Relaxed crystal structures

Ag3HgVO4 (P1), relaxed in r2SCAN:
{"group": "P1", "cell": {"a": 4.637, "b": 5.837, "c": 6.037, "alpha": 81.46, "beta": 66.81, "gamma": 67.07}, "sites": [["Ag", "1a", 0, 0, 0], ["Ag", "1a", 0.1609, 0.513, 0.1804], ["Ag", "1a", 0.478, 0.8428, 0.329], ["Hg", "1a", 0.8121, 0.6591, 0.8715], ["V", "1a", 0.6079, 0.2471, 0.578], ["O", "1a", 0.301, 0.4959, 0.5075], ["O", "1a", 0.4885, -0.0086, 0.6574], ["O", "1a", 0.6565, 0.3291, 0.8199], ["O", "1a", 0.9788, 0.1723, 0.3329]]}

Ag6V2O7 (R-3), relaxed in r2SCAN:
{"group": "R-3", "cell": {"a": 8.354, "c": 11.477}, "sites": [["Ag", "18f", 0.9924, 0.1904, 0.402], ["V", "6c", 0, 0, 0.1546], ["O", "3a", 0, 0, 0], ["O", "18f", 0.0362, 0.2092, 0.2013]]}

Ag2HgO2 (I41/a), relaxed in r2SCAN:
{"group": "I4_1/a", "origin": 1, "cell": {"a": 9.344, "c": 7.948}, "sites": [["Ag", "16f", 0.114, 0.181, 0.0163], ["Hg", "8d", 0, 0.25, 0.625], ["O", "16f", 0.9485, 0.278, 0.8708]]}

Ag3VO4 (I-42d), relaxed in r2SCAN:
{"group": "I-42d", "cell": {"a": 8.53, "c": 6.176}, "sites": [["Ag", "4b", 0, 0, 0.5], ["Ag", "8d", 0.2925, 0.25, 0.125], ["V", "4a", 0, 0, 0], ["O", "16e", 0.1641, 0.0163, 0.1616]]}

Ag3VO4 (P-1), no spin, relaxed in r2SCAN:
{"group": "P-1", "cell": {"a": 6.237, "b": 6.623, "c": 6.64, "alpha": 63.01, "beta": 71.23, "gamma": 72.65}, "sites": [["Ag", "2i", 0.1552, 0.1864, 0.2809], ["Ag", "2i", 0.2772, 0.6068, 0.3314], ["Ag", "2i", 0.2863, 0.5978, 0.8888], ["V", "2i", 0.2779, 0.1414, 0.7518], ["O", "2i", 0.0611, 0.1428, 0.6393], ["O", "2i", 0.1615, 0.3105, 0.913], ["O", "2i", 0.3842, 0.8657, 0.9218], ["O", "2i", 0.4957, 0.2585, 0.5306]]}

Ag3VO4 (C2/c), relaxed in r2SCAN:
{"group": "C2/c", "cell": {"a": 6.705, "b": 11.809, "c": 6.38, "beta": 111.66}, "sites": [["Ag", "4e", 0, 0.043, 0.25], ["Ag", "8f", 0.2256, 0.1612, 0.6709], ["V", "4e", 0, 0.614, 0.25], ["O", "8f", 0.0004, 0.3031, 0.9722], ["O", "8f", 0.2252, 0.4709, 0.8398]]}

Ag3VO4 (Fdd2), relaxed in r2SCAN:
{"group": "Fdd2", "cell": {"a": 6.289, "b": 12.017, "c": 11.94}, "sites": [["Ag", "8a", 0, 0, 0.445], ["Ag", "16b", 0.7379, 0.0197, 0.2291], ["V", "8a", 0, 0, -0.019], ["O", "16b", 0.8392, 0.0829, 0.0618], ["O", "16b", 0.1557, 0.0864, 0.8988]]}

Ag3VO4 (C2), no spin, relaxed in r2SCAN:
{"group": "C2", "cell": {"a": 10.315, "b": 8.691, "c": 6.489, "beta": 125.69}, "sites": [["Ag", "4c", 0.668, 0.96, 0.044], ["Ag", "4c", 0.0804, 0.1792, 0.759], ["Ag", "2a", 0, 0.7593, 0], ["Ag", "2b", 0, 0.8077, 0.5], ["V", "4c", 0.7501, 0.0274, 0.6296], ["O", "4c", 0.9404, 0.9843, 0.7149], ["O", "4c", 0.6197, 1.0467, 0.3054], ["O", "4c", 0.698, 0.8796, 0.7495], ["O", "4c", 0.751, 0.1975, 0.7589]]}

Ag3VO4 (P1), no spin, relaxed in r2SCAN:
{"group": "P1", "cell": {"a": 6.487, "b": 6.807, "c": 6.553, "alpha": 110.71, "beta": 116.65, "gamma": 83.43}, "sites": [["Ag", "1a", 0.708, 0.628, 0.044], ["Ag", "1a", 0.3796, 0.2724, 0.8783], ["Ag", "1a", 0.8845, 0.3054, 0.7275], ["Ag", "1a", 0.7463, 0.093, 0.2212], ["Ag", "1a", 0.2356, 0.6977, 0.0659], ["Ag", "1a", 0.149, 0.7963, 0.506], ["V", "1a", 0.7237, 0.8049, 0.6335], ["V", "1a", 0.2483, 0.2667, 0.3354], ["O", "1a", 0.9206, 0.9878, 0.6896], ["O", "1a", 0.095, 0.0498, 0.2904], ["O", "1a", 0.5824, 0.683, 0.3232], ["O", "1a", 0.4376, 0.3756, 0.6367], ["O", "1a", 0.8813, 0.6327, 0.7912], ["O", "1a", 0.4055, 0.1757, 0.1673], ["O", "1a", 0.5318, 0.9177, 0.7419], ["O", "1a", 0.0691, 0.454, 0.2461]]}

Ag3VO4 (P1), relaxed in r2SCAN:
{"group": "P1", "cell": {"a": 6.487, "b": 6.802, "c": 6.552, "alpha": 110.65, "beta": 116.61, "gamma": 83.49}, "sites": [["Ag", "1a", 0.708, 0.628, 0.044], ["Ag", "1a", 0.3799, 0.2729, 0.8779], ["Ag", "1a", 0.8846, 0.3061, 0.7272], ["Ag", "1a", 0.7458, 0.0936, 0.221], ["Ag", "1a", 0.2363, 0.6986, 0.0661], ["Ag", "1a", 0.1495, 0.7963, 0.5064], ["V", "1a", 0.7239, 0.8054, 0.6335], ["V", "1a", 0.248, 0.2669, 0.3347], ["O", "1a", 0.9207, 0.9883, 0.689], ["O", "1a", 0.0943, 0.0502, 0.2903], ["O", "1a", 0.5828, 0.683, 0.3234], ["O", "1a", 0.4376, 0.3757, 0.6358], ["O", "1a", 0.8818, 0.6336, 0.792], ["O", "1a", 0.4047, 0.1754, 0.1661], ["O", "1a", 0.5321, 0.9182, 0.7419], ["O", "1a", 0.0693, 0.4545, 0.2455]]}
